Relaxed surfaces of Ba4Sb6O19 (I23)

Miller indices refer to the conventional cell with roughly a = 9.6 Å. A slab's termination, or an adsorbate's site, needn't be the most stable one. Unless it was free, the lattice is the bulk crystal's, which may come from another functional.

A (100) slab with Ba4O4 beyond the crystal's formula (Ba12O42Sb12), relaxed in r2SCAN:
66
Lattice="9.5576 0 0 0 9.5576 0 0 0 27.2349" pbc="T T F"
Ba 1.775 1.804 8.479
Ba 7.783 7.754 8.479
O 4.49 1.527 8.559
O 5.067 8.03 8.559
O 9.318 3.025 9.26
O 0.239 6.533 9.26
Sb 4.779 0 9.694
O 6.825 0.218 9.786
Ba 6.289 3.14 9.848
Ba 3.268 6.418 9.848
O 2.733 9.34 9.786
O 0 0 10.008
O 4.779 4.779 10.982
O 1.535 1.964 11.095
O 1.329 4.747 11.145
O 8.228 4.811 11.145
O 8.022 7.594 11.095
Sb 9.519 3.253 11.15
Sb 0.039 6.305 11.15
Sb 8.032 0.038 11.339
O 4.809 1.294 11.302
O 4.749 8.264 11.302
Sb 1.526 9.52 11.339
O 8.004 2.004 11.578
O 1.554 7.553 11.578
O 0 0 12.635
Ba 3.329 3.309 12.637
Ba 6.229 6.248 12.637
Sb 4.779 0 12.824
O 2.775 0.213 12.823
O 6.783 9.345 12.823
O 0.194 3.282 13.158
O 9.364 6.276 13.158
O 4.973 1.497 14.077
O 4.585 8.061 14.077
O 7.554 4.566 14.412
Sb 0 4.779 14.411
O 2.004 4.991 14.412
Ba 8.108 1.469 14.598
O 4.779 4.779 14.6
Ba 1.45 8.088 14.598
O 3.225 2.775 15.657
O 6.333 6.783 15.657
O 0.03 3.485 15.933
Sb 3.253 4.741 15.896
Sb 6.305 4.817 15.896
O 9.527 6.073 15.933
O 6.108 0.032 16.09
Sb 4.74 1.526 16.085
O 6.314 2.815 16.14
O 3.244 6.743 16.14
Sb 4.818 8.032 16.085
O 3.45 9.525 16.09
O 0 0 16.253
O 4.779 4.779 17.227
Ba 1.511 1.639 17.387
O 2.046 4.561 17.449
O 7.512 4.997 17.449
Ba 8.047 7.919 17.387
Sb 0 4.779 17.541
O 4.539 1.754 17.975
O 5.018 7.803 17.975
O 9.269 3.252 18.676
O 0.288 6.306 18.676
Ba 6.554 2.975 18.756
Ba 3.004 6.583 18.756

A (100) slab with Ba6Sb4O12 beyond the crystal's formula (Ba22O88Sb28), relaxed in r2SCAN:
138
Lattice="9.5576 0 0 0 19.1151 0 0 0 27.2349" pbc="T T F"
O 4.326 17.533 7.438
O 5.045 1.7 7.59
O 5.138 11.649 7.938
Sb 4.694 9.797 7.998
Sb 4.724 0.013 8.296
Ba 7.621 2.134 8.313
Ba 7.744 11.579 8.282
Ba 1.799 17.081 8.296
O 7.862 4.554 8.425
O 8.097 14.127 8.524
O 1.551 14.616 8.553
O 6.265 9.356 9.186
O 3.123 0.21 9.341
O 3.2 9.927 9.253
O 6.357 18.82 9.27
Sb 0.025 4.886 9.355
O 9.245 6.886 9.624
O 0.216 2.631 9.685
Ba 3.288 12.843 9.708
Sb 0.037 14.334 9.707
Ba 6.423 6.274 9.788
O 0.226 12.336 9.768
Ba 6.383 15.743 9.75
O 9.367 16.36 9.797
Ba 3.179 3.288 9.89
O 9.524 9.659 9.919
O 0.025 19.034 9.977
O 7.534 1.463 11.027
O 4.833 4.715 11.024
O 7.538 11.113 11.018
O 8.371 4.748 11.071
Sb 0.021 8.067 11.105
O 2.01 8.083 11.056
O 4.823 14.36 11.062
O 2.024 17.575 11.133
O 4.792 1.267 11.166
Sb 0.018 1.5 11.225
O 4.755 8.271 11.151
Sb 3.229 9.599 11.208
Sb 6.295 9.57 11.199
O 4.788 10.888 11.22
O 4.757 17.789 11.198
O 1.496 4.73 11.262
Sb 0.018 11.091 11.27
O 1.317 14.342 11.304
O 8.266 14.357 11.283
Sb 9.547 17.57 11.32
Sb 6.319 19.056 11.324
O 7.552 8.086 11.404
Sb 3.244 19.098 11.39
O 2.024 1.494 11.545
O 2.011 11.121 11.487
O 7.538 17.545 11.484
O 0.004 9.546 12.533
O 9.536 0.006 12.588
Sb 0.076 4.785 12.577
Ba 3.335 6.255 12.566
O 0.187 6.787 12.623
O 9.373 2.772 12.71
Ba 6.261 3.325 12.657
Ba 6.246 12.894 12.673
Ba 3.386 15.717 12.744
O 9.346 12.324 12.781
Sb 0.005 14.328 12.791
O 0.191 16.346 12.82
O 3.282 9.376 13.199
O 6.291 9.751 13.191
O 6.277 0.179 13.258
O 3.333 18.92 13.344
O 8.112 4.974 13.891
O 1.498 4.6 13.977
O 1.512 14.142 14.044
O 8.061 14.518 14.036
O 4.969 7.548 14.415
Sb 4.784 9.566 14.444
O 4.594 2.007 14.525
Ba 8.165 8.177 14.491
O 4.567 11.57 14.454
Ba 1.482 1.454 14.578
O 4.757 4.772 14.646
Ba 1.467 11 14.562
O 4.966 17.107 14.612
O 4.783 14.348 14.702
Ba 8.114 17.639 14.669
Sb 4.855 19.109 14.657
O 6.803 3.284 15.69
O 6.79 12.773 15.748
Sb 8.022 4.796 15.845
O 2.759 6.349 15.751
O 2.773 15.808 15.831
Sb 1.54 4.838 15.911
Sb 4.768 6.324 15.915
O 6.096 9.552 15.931
O 6.275 0.048 15.972
Sb 4.796 3.279 16.01
O 9.536 6.105 16.037
O 3.488 9.537 15.952
Sb 4.796 12.803 15.965
O 0.009 13.006 16.015
Sb 1.517 14.324 16.036
Sb 8.008 14.295 16.027
O 0.013 3.512 16.069
O 6.802 6.319 16.102
O 9.534 15.623 16.084
Sb 4.799 15.827 16.13
O 3.592 0.031 16.164
O 0.054 0.063 16.211
O 2.755 3.316 16.208
O 0.044 9.534 16.173
O 2.759 12.781 16.217
O 6.789 15.81 16.179
Ba 7.958 1.491 17.345
O 4.804 4.86 17.258
O 4.746 14.235 17.316
O 4.588 7.534 17.438
Ba 1.645 17.62 17.447
O 4.995 2.148 17.55
Ba 1.605 8.151 17.484
Sb 4.815 9.56 17.528
Ba 8.067 11.051 17.527
O 5.005 11.558 17.467
O 4.467 17.008 17.611
O 7.901 4.569 17.893
Sb 4.804 19.008 17.88
O 1.578 5.074 17.965
O 7.979 13.967 17.982
O 1.487 14.538 18.049
O 6.329 9.278 18.682
O 3.318 9.767 18.711
O 3.084 0.225 18.81
Ba 2.842 2.645 18.922
Sb 9.503 4.766 18.939
Ba 6.578 6.813 18.939
Ba 2.965 12.315 18.953
Sb 9.473 14.097 19.237
O 0.359 12.245 19.297
O 0.267 3.079 19.645
O 9.105 6.361 19.796

A (100) slab with Ba6Sb2O10 beyond the crystal's formula (Ba22O86Sb26, net moment 2 μB), relaxed in r2SCAN:
134
Lattice="9.5576 0 0 0 19.1151 0 0 0 27.2349" pbc="T T F"
O 5.092 1.843 7.938
O 4.422 17.073 8.024
Sb 4.776 19.027 8.109
Ba 7.644 2.062 8.306
Ba 7.891 11.171 8.318
O 1.545 4.673 8.399
Ba 1.854 17.061 8.36
O 8.04 4.524 8.495
O 7.931 13.948 8.542
O 1.414 14.521 8.489
O 6.434 9.342 9.184
O 3.198 0.156 9.297
O 6.351 18.809 9.297
Ba 3.267 3.208 9.582
Sb 0.083 4.764 9.555
O 9.368 6.774 9.649
Sb 9.458 14.281 9.643
Ba 6.456 6.234 9.696
Ba 6.263 15.86 9.679
O 0.157 2.678 9.767
O 0.211 12.271 9.76
Ba 3.135 12.997 9.815
O 9.311 16.312 9.786
O 9.51 9.601 9.91
O 0.006 19.044 9.989
O 2.066 8.106 10.949
O 4.682 10.811 10.94
O 4.872 4.738 10.968
O 7.55 1.452 11.073
Sb 0.035 8.001 11.105
Sb 6.32 9.5 11.075
O 7.551 11.097 11.058
O 4.717 14.353 11.07
O 1.992 17.551 11.11
O 4.794 1.253 11.238
O 1.346 4.729 11.205
O 8.29 4.77 11.192
O 4.735 8.234 11.203
Sb 0.019 1.487 11.275
Sb 0.012 11.047 11.276
O 2.044 11.046 11.283
O 1.325 14.31 11.252
O 8.268 14.276 11.282
Sb 9.518 17.554 11.308
O 4.758 17.759 11.266
Sb 6.304 19.05 11.303
Sb 3.246 19.095 11.304
Sb 3.258 9.536 11.416
O 2.014 1.484 11.49
O 7.592 8.033 11.465
O 7.53 17.529 11.501
Ba 3.371 6.088 12.487
O 0.094 9.514 12.519
Ba 6.183 12.901 12.543
Ba 6.251 3.329 12.609
O 0.258 6.791 12.648
O 9.544 19.084 12.611
Sb 0.022 4.771 12.67
Sb 0.053 14.307 12.741
O 9.371 2.757 12.764
O 9.457 12.287 12.78
Ba 3.347 15.819 12.802
O 0.185 16.304 12.813
O 6.201 9.796 13.089
O 6.294 0.161 13.274
O 3.236 9.469 13.321
O 3.293 18.881 13.286
O 8.072 5.013 13.949
O 8.015 14.425 13.914
O 1.515 4.618 13.961
O 1.422 14.098 14.146
O 4.964 7.59 14.422
Ba 8.126 8.075 14.433
O 4.592 2.022 14.47
Sb 4.832 9.586 14.494
O 4.678 11.607 14.455
Sb 4.801 0.007 14.565
Ba 1.472 1.449 14.626
O 4.765 4.81 14.624
O 5.037 17.103 14.587
Ba 1.404 10.993 14.692
O 4.873 14.38 14.716
Ba 8.149 17.806 14.748
O 6.793 3.294 15.745
O 2.751 6.365 15.734
Sb 8.037 14.358 15.819
O 2.813 15.861 15.77
Sb 1.525 4.844 15.932
Sb 8.025 4.799 15.931
Sb 4.739 6.34 15.927
O 3.511 0.009 16.043
O 6.125 0.05 16.03
Sb 4.798 3.292 15.96
O 0.015 3.526 15.997
O 9.537 6.135 15.969
O 3.489 9.618 15.953
O 6.104 9.584 15.983
Sb 4.791 12.847 15.959
O 6.823 12.848 15.952
O 9.513 15.66 16.032
O 6.771 6.343 16.125
Sb 4.814 15.893 16.13
O 2.771 3.327 16.162
O 9.495 9.541 16.165
O 2.772 12.797 16.177
Sb 1.542 14.393 16.16
O 0.093 0.04 16.267
O 9.461 13.083 16.295
O 6.845 15.788 16.286
O 4.785 4.85 17.246
O 4.731 14.293 17.325
O 4.533 7.582 17.449
Ba 7.914 10.897 17.42
O 4.936 2.101 17.468
O 4.99 11.623 17.475
Ba 1.678 17.66 17.538
Ba 1.484 8.034 17.556
Sb 4.679 9.613 17.592
O 4.589 17.12 17.586
Sb 4.862 0.015 17.68
Ba 8.046 1.571 17.653
O 7.976 4.623 17.938
O 1.572 5.085 17.937
O 1.656 14.552 18.051
O 3.261 0.254 18.74
O 6.192 9.373 18.746
O 3.153 9.946 18.693
O 6.324 0.106 18.836
Ba 2.865 2.717 18.929
Ba 6.633 6.833 18.875
Ba 3.112 12.723 18.917
Sb 9.555 4.866 19.126
O 9.201 6.821 19.211
O 0.314 2.936 19.297

A (100) slab with Ba8O10 beyond the crystal's formula (Ba24O86Sb24), relaxed in r2SCAN:
134
Lattice="9.5576 0 0 0 19.1151 0 0 0 27.5179" pbc="T T F"
O 6.176 0.043 8.577
Ba 3.116 6.459 8.586
Ba 2.939 16.081 8.618
O 3.272 9.249 8.706
O 6.317 9.857 8.718
Ba 6.595 12.523 8.652
O 3.16 18.785 8.718
Ba 7.23 2.455 8.888
O 1.78 4.522 9.393
O 7.834 4.979 9.407
O 1.724 14.08 9.422
O 7.768 14.601 9.438
Ba 1.736 1.647 9.843
Sb 4.788 9.546 9.848
Sb 4.72 19.068 9.807
O 4.683 2.014 9.879
O 4.558 11.599 9.944
O 4.943 17.02 9.942
Ba 7.801 17.479 9.858
O 8.831 0.772 10.038
O 5.034 7.52 9.954
Ba 7.936 8.041 9.978
Ba 1.648 11.041 9.983
O 4.785 4.812 10.16
O 4.751 14.317 10.182
O 0.018 -0.002 11.059
O 0.004 9.571 11.126
O 2.829 6.328 11.229
O 6.769 3.265 11.297
O 9.556 3.472 11.299
Sb 1.549 4.758 11.287
Sb 8.052 4.849 11.288
O 0.061 6.13 11.288
O 6.731 12.801 11.267
O 9.499 13.004 11.31
Sb 1.5 14.28 11.312
Sb 8.008 14.372 11.327
O 0.011 15.663 11.314
O 2.78 15.855 11.259
O 3.453 0.03 11.427
Sb 4.777 3.262 11.42
O 6.051 19.047 11.399
Sb 4.833 6.304 11.5
O 6.086 9.544 11.457
O 3.499 9.586 11.457
Sb 4.727 12.793 11.503
Sb 4.778 15.839 11.503
O 2.811 3.229 11.676
O 6.802 6.354 11.735
O 2.755 12.77 11.744
O 6.747 15.883 11.764
Ba 8.044 1.501 12.787
O 4.798 4.764 12.774
Ba 1.486 8.114 12.772
Ba 8.111 10.992 12.81
O 4.753 14.326 12.812
Ba 1.506 17.626 12.818
Sb 4.77 0.009 12.93
O 5.005 1.995 12.919
O 4.578 7.551 12.983
Sb 4.798 9.549 12.978
O 4.98 11.561 12.991
O 4.525 17.112 12.971
O 8.081 4.596 13.295
O 1.526 4.97 13.296
O 8.047 14.143 13.333
O 1.483 14.535 13.325
O 3.268 0.193 14.185
O 6.305 9.366 14.222
O 3.302 9.74 14.222
O 6.261 18.917 14.193
O 0.201 2.776 14.527
Sb 0.019 4.787 14.54
O 9.357 6.786 14.535
O 9.304 16.339 14.547
O 0.226 12.341 14.599
Sb 9.549 14.327 14.588
O 9.532 0.011 14.706
Ba 3.332 3.344 14.708
Ba 6.265 6.222 14.746
O 0.019 9.572 14.744
Ba 3.265 12.835 14.731
Ba 6.285 15.825 14.7
O 7.533 1.566 15.774
O 2.024 7.983 15.783
O 7.59 11.107 15.842
O 1.968 17.569 15.754
Sb 9.506 1.543 16.015
Sb 0.055 8.032 16.018
Sb 0 17.612 16.015
O 1.307 4.792 16.061
O 8.278 4.75 16.061
Sb 9.556 11.074 16.098
O 8.232 14.307 16.091
O 1.273 14.405 16.119
Sb 6.279 0.057 16.206
O 4.72 1.332 16.208
O 4.84 8.206 16.23
Sb 3.273 9.487 16.23
Sb 6.328 9.578 16.231
O 4.777 10.864 16.218
O 1.99 11.072 16.221
O 4.79 17.788 16.204
Sb 3.23 19.079 16.191
O 1.952 1.535 16.251
O 7.608 8.009 16.289
O 7.558 17.596 16.259
O 4.782 4.765 16.392
O 4.797 14.338 16.459
O 9.53 0.019 17.336
O 0.006 9.524 17.358
Ba 6.427 3.295 17.535
Ba 3.157 6.295 17.54
O 4.052 13.565 17.48
O 9.336 2.737 17.574
O 0.255 6.816 17.564
O 9.462 12.322 17.639
O 0.164 16.431 17.575
Sb 0.009 4.79 17.67
Ba 6.515 12.69 17.675
Sb 9.499 14.384 17.711
Ba 3.022 15.973 17.66
O 6.502 0.257 18.096
O 3.055 9.357 18.111
O 6.559 9.814 18.125
O 2.989 18.851 18.08
Ba 2.451 11.881 18.629
O 1.538 4.479 18.8
O 8.051 5.087 18.812
O 7.939 14.667 18.8
Ba 1.816 1.814 18.866
Ba 7.895 7.877 18.932
O 1.397 14.294 18.941
Ba 7.718 17.37 18.9

A (100) slab with Ba4Sb2O6 beyond the crystal's formula (Ba12O44Sb14, net moment 0.7 μB), relaxed in r2SCAN:
70
Lattice="9.5576 0 0 0 9.5576 0 0 0 27.2349" pbc="T T F"
Sb 9.385 4.777 7.917
O 7.508 5.067 7.941
Ba 1.842 1.57 8.277
Ba 7.431 7.664 8.256
O 4.401 1.566 8.517
O 4.954 8.087 8.478
O 9.499 3.23 9.171
O 0.28 6.281 9.158
Sb 4.759 0.048 9.65
O 6.787 0.242 9.673
Ba 6.255 3.274 9.671
Ba 3.339 6.42 9.831
O 2.74 9.304 9.763
O 0.028 0.009 9.922
O 8.038 7.554 10.946
O 1.547 1.991 11.007
O 4.802 4.813 11.04
O 8.261 4.767 11.127
Sb 8.024 0.026 11.205
Sb 0.013 3.246 11.22
O 1.338 4.764 11.19
Sb 0.016 6.294 11.194
O 4.779 8.265 11.241
O 4.786 1.31 11.263
Sb 1.52 9.535 11.298
O 8.036 2.023 11.365
O 1.52 7.54 11.463
O 9.53 0.007 12.56
Ba 3.385 3.33 12.623
Ba 6.259 6.231 12.661
O 6.796 9.357 12.737
O 2.776 0.19 12.798
Sb 4.789 9.552 12.765
O 0.172 3.252 13.205
O 9.322 6.271 13.181
O 4.607 8.03 14.03
O 5.014 1.493 14.054
O 2.003 4.969 14.437
O 7.541 4.578 14.498
Sb 9.548 4.774 14.47
Ba 8.078 1.452 14.574
Ba 1.394 8.108 14.612
O 4.806 4.785 14.674
O 3.259 2.761 15.772
Sb 3.258 4.756 15.937
O 6.3 6.801 15.87
Sb 4.763 1.515 16.041
O 0 3.486 15.994
Sb 6.312 4.805 16.03
O 9.551 6.089 15.972
Sb 4.766 8.024 16.015
O 3.44 9.543 16.045
O 6.075 9.545 16.108
O 9.534 0.034 16.195
O 3.232 6.77 16.228
O 6.298 2.775 16.289
O 4.751 4.788 17.313
Ba 1.44 1.641 17.404
O 2.039 4.525 17.472
Sb 0.019 4.826 17.585
O 7.55 5.02 17.562
Ba 8.081 8.053 17.564
O 4.499 1.503 18.077
O 4.837 8.009 18.064
O 0.378 6.345 18.718
O 9.382 3.308 18.757
Ba 6.905 2.885 18.979
Ba 2.937 6.349 18.958
O 6.828 0.289 19.294
Sb 4.952 9.556 19.318
